Relaxed point defects in TiMoZr2Si2 (P-4m2)

Each is one defect in a periodic cell, named by the atoms that it adds and removes. Nearby atoms may have rearranged, and its site needn't be the most stable one. Unless it was free, the lattice is the bulk crystal's, which may come from another functional.

One Zr vacancy (Mo8Si16Ti8Zr15), relaxed in r2SCAN:
47
Lattice="0 7.489 -7.366 7.489 0 -7.366 0 -7.489 -7.366" pbc="T T T"
Zr 5.617 -0.004 -19.44
Si 5.65 0.027 -16.612
Si 5.65 3.717 -16.612
Ti 3.746 -3.731 -14.728
Mo 5.619 -1.868 -14.726
Ti 3.743 -0.013 -14.728
Mo 5.605 1.872 -14.737
Mo 5.619 5.613 -14.726
Si 3.757 -5.617 -12.85
Si 3.744 -1.872 -12.852
Si 3.732 1.872 -12.85
Si 3.744 5.617 -12.852
Si 0 -1.872 -12.844
Zr 1.871 -3.747 -12.077
Zr 5.617 -3.741 -12.074
Zr 1.872 -0.004 -12.074
Zr 5.618 0.003 -12.077
Zr 1.872 3.748 -12.074
Zr 5.618 3.742 -12.077
Zr 3.744 -5.617 -10.02
Zr 0 -1.894 -10.027
Zr 3.744 -1.872 -10.019
Zr 3.745 1.872 -10.02
Zr 3.744 5.617 -10.019
Si 1.873 -3.742 -9.241
Si 1.839 0.027 -9.246
Si 5.616 -0.002 -9.241
Si 1.839 3.717 -9.246
Si 5.616 3.747 -9.241
Mo 1.879 -5.617 -7.381
Ti 0 -3.74 -7.379
Ti 3.743 -3.731 -7.362
Mo 1.87 -1.868 -7.36
Ti 0 0.007 -7.361
Ti 3.746 -0.013 -7.362
Mo 1.884 1.872 -7.371
Mo 5.61 1.872 -7.381
Ti 0 3.737 -7.361
Mo 1.87 5.613 -7.36
Si 0 -5.617 -5.532
Si 0 -1.872 -5.477
Si 0 1.872 -5.51
Zr 1.871 0.003 -4.711
Zr 0 -1.851 -2.661
Zr 0 1.872 -2.668
Si 1.873 -0.002 -1.875
Ti 0 -0.005 -0.013

One Ti vacancy (Mo8Si16Ti7Zr16), relaxed in r2SCAN:
47
Lattice="0 7.489 -7.366 7.489 0 -7.366 0 -7.489 -7.366" pbc="T T T"
Zr 5.614 0 -19.462
Si 5.623 0 -16.616
Mo 5.627 -1.862 -14.732
Ti 3.752 0 -14.742
Mo 5.627 1.862 -14.732
Si 3.753 -5.613 -12.878
Si 3.736 -1.876 -12.878
Si 3.736 1.876 -12.878
Si 3.753 5.613 -12.878
Zr 1.871 -3.744 -12.067
Zr 5.618 -3.745 -12.067
Zr 1.875 0 -12.096
Zr 5.609 0 -12.051
Zr 1.871 3.744 -12.067
Zr 5.618 3.745 -12.067
Zr 3.744 -5.618 -10.031
Zr 0 -1.88 -10.047
Zr 3.745 -1.871 -10.031
Zr 0 1.88 -10.047
Zr 3.745 1.871 -10.031
Zr 3.744 5.618 -10.031
Si 1.866 0 -9.25
Si 1.876 -3.753 -9.22
Si 5.613 -3.736 -9.22
Si 5.63 0 -9.194
Si 5.613 3.736 -9.22
Si 1.876 3.753 -9.22
Mo 1.823 -5.666 -7.366
Ti 0 -3.737 -7.356
Ti 3.744 -3.744 -7.366
Mo 1.862 -1.862 -7.366
Mo 5.666 -1.823 -7.366
Ti 0 0 -7.366
Ti 3.737 0 -7.376
Mo 5.666 1.823 -7.366
Mo 1.862 1.862 -7.366
Ti 0 3.737 -7.356
Ti 3.744 3.744 -7.366
Mo 1.823 5.666 -7.366
Si 0 -5.63 -5.538
Si 0 -1.866 -5.482
Si 0 1.866 -5.482
Si 0 5.63 -5.538
Zr 1.88 0 -4.685
Zr 0 -1.875 -2.636
Zr 0 1.875 -2.636
Si 1.859 0 -1.828

One Mo vacancy (Mo7Si16Ti8Zr16), relaxed in r2SCAN:
47
Lattice="0 7.489 -7.366 7.489 0 -7.366 0 -7.489 -7.366" pbc="T T T"
Si 7.487 -1.853 -20.242
Si 7.454 1.872 -20.205
Zr 5.603 0.007 -19.425
Zr 7.468 1.872 -17.387
Si 5.636 -3.743 -16.588
Si 5.598 -0.002 -16.588
Mo 5.609 -5.617 -14.721
Mo 5.617 -1.872 -14.732
Ti 3.681 0.064 -14.732
Mo 5.624 1.872 -14.721
Si 3.746 -1.853 -12.876
Si 7.487 -1.891 -12.876
Si 3.746 5.598 -12.876
Si 3.728 -5.617 -12.843
Si 3.78 1.872 -12.839
Zr 5.603 -3.751 -12.059
Zr 1.872 -3.723 -12.077
Zr 1.872 0.019 -12.085
Zr 5.631 0.007 -12.059
Zr 1.872 3.726 -12.085
Zr 5.631 3.738 -12.059
Zr 3.726 -5.617 -10.013
Zr 0.007 -1.858 -10.039
Zr 3.738 -1.858 -10.039
Zr 3.766 1.872 -10.021
Zr 3.738 5.603 -10.039
Si 1.872 -3.709 -9.259
Si 1.872 0.016 -9.255
Si 1.872 3.728 -9.255
Si 5.598 -3.743 -9.222
Si 5.636 -0.002 -9.222
Ti 0.064 -7.425 -7.366
Ti 0.064 -3.808 -7.366
Ti 3.681 -3.808 -7.366
Mo 1.872 -1.865 -7.377
Mo 5.617 -1.872 -7.366
Ti 0.009 0.009 -7.366
Ti 3.736 0.009 -7.366
Mo 1.872 1.872 -7.366
Ti 0.009 3.736 -7.366
Ti 3.736 3.736 -7.366
Mo 1.872 5.609 -7.377
Si 0.016 1.872 -5.477
Zr 1.872 -0.021 -4.711
Zr 0.007 -1.886 -2.673
Zr 0.019 1.872 -2.647
Si 1.872 -0.035 -1.893

One Si vacancy (Mo8Si15Ti8Zr16), relaxed in r2SCAN:
47
Lattice="0 7.489 -7.366 7.489 0 -7.366 0 -7.489 -7.366" pbc="T T T"
Zr 5.577 0.013 -19.439
Si 5.621 -0.007 -16.606
Mo 5.642 -1.906 -14.73
Mo 1.847 -1.838 -14.73
Ti 3.767 -0.006 -14.734
Mo 1.933 1.872 -14.724
Mo 5.639 1.872 -14.739
Ti 3.767 3.75 -14.734
Si 3.724 -5.617 -12.854
Si 3.744 -1.872 -12.861
Si 0 -1.811 -12.852
Si 3.765 1.872 -12.854
Si 3.744 5.617 -12.861
Zr 5.577 -3.758 -12.073
Zr 1.861 -3.732 -12.062
Zr 1.912 0.013 -12.073
Zr 5.628 -0.012 -12.062
Zr 1.912 3.731 -12.073
Zr 5.628 3.757 -12.062
Zr 3.747 -5.617 -10.028
Zr 0 -1.862 -10.03
Zr 3.744 -1.872 -10.028
Zr 0 1.872 -10.015
Zr 3.742 1.872 -10.028
Zr 3.744 5.617 -10.028
Si 1.861 -3.75 -9.228
Si 5.621 -3.738 -9.24
Si 1.868 -0.007 -9.24
Si 5.628 0.005 -9.228
Si 5.628 3.739 -9.228
Si 1.868 3.751 -9.24
Mo 1.847 -1.906 -7.364
Mo 5.642 -1.838 -7.364
Ti 0 -0.014 -7.36
Ti 3.722 -0.006 -7.368
Mo 1.85 1.872 -7.373
Mo 5.556 1.872 -7.358
Ti 0 3.759 -7.36
Ti 3.722 3.75 -7.368
Ti 0 -7.394 -7.343
Ti 0 -3.839 -7.343
Si 0 -1.934 -5.486
Si 0 1.872 -5.492
Zr 1.861 -0.012 -4.696
Zr 0 -1.883 -2.664
Zr 0 1.872 -2.655
Si 1.861 0.005 -1.862
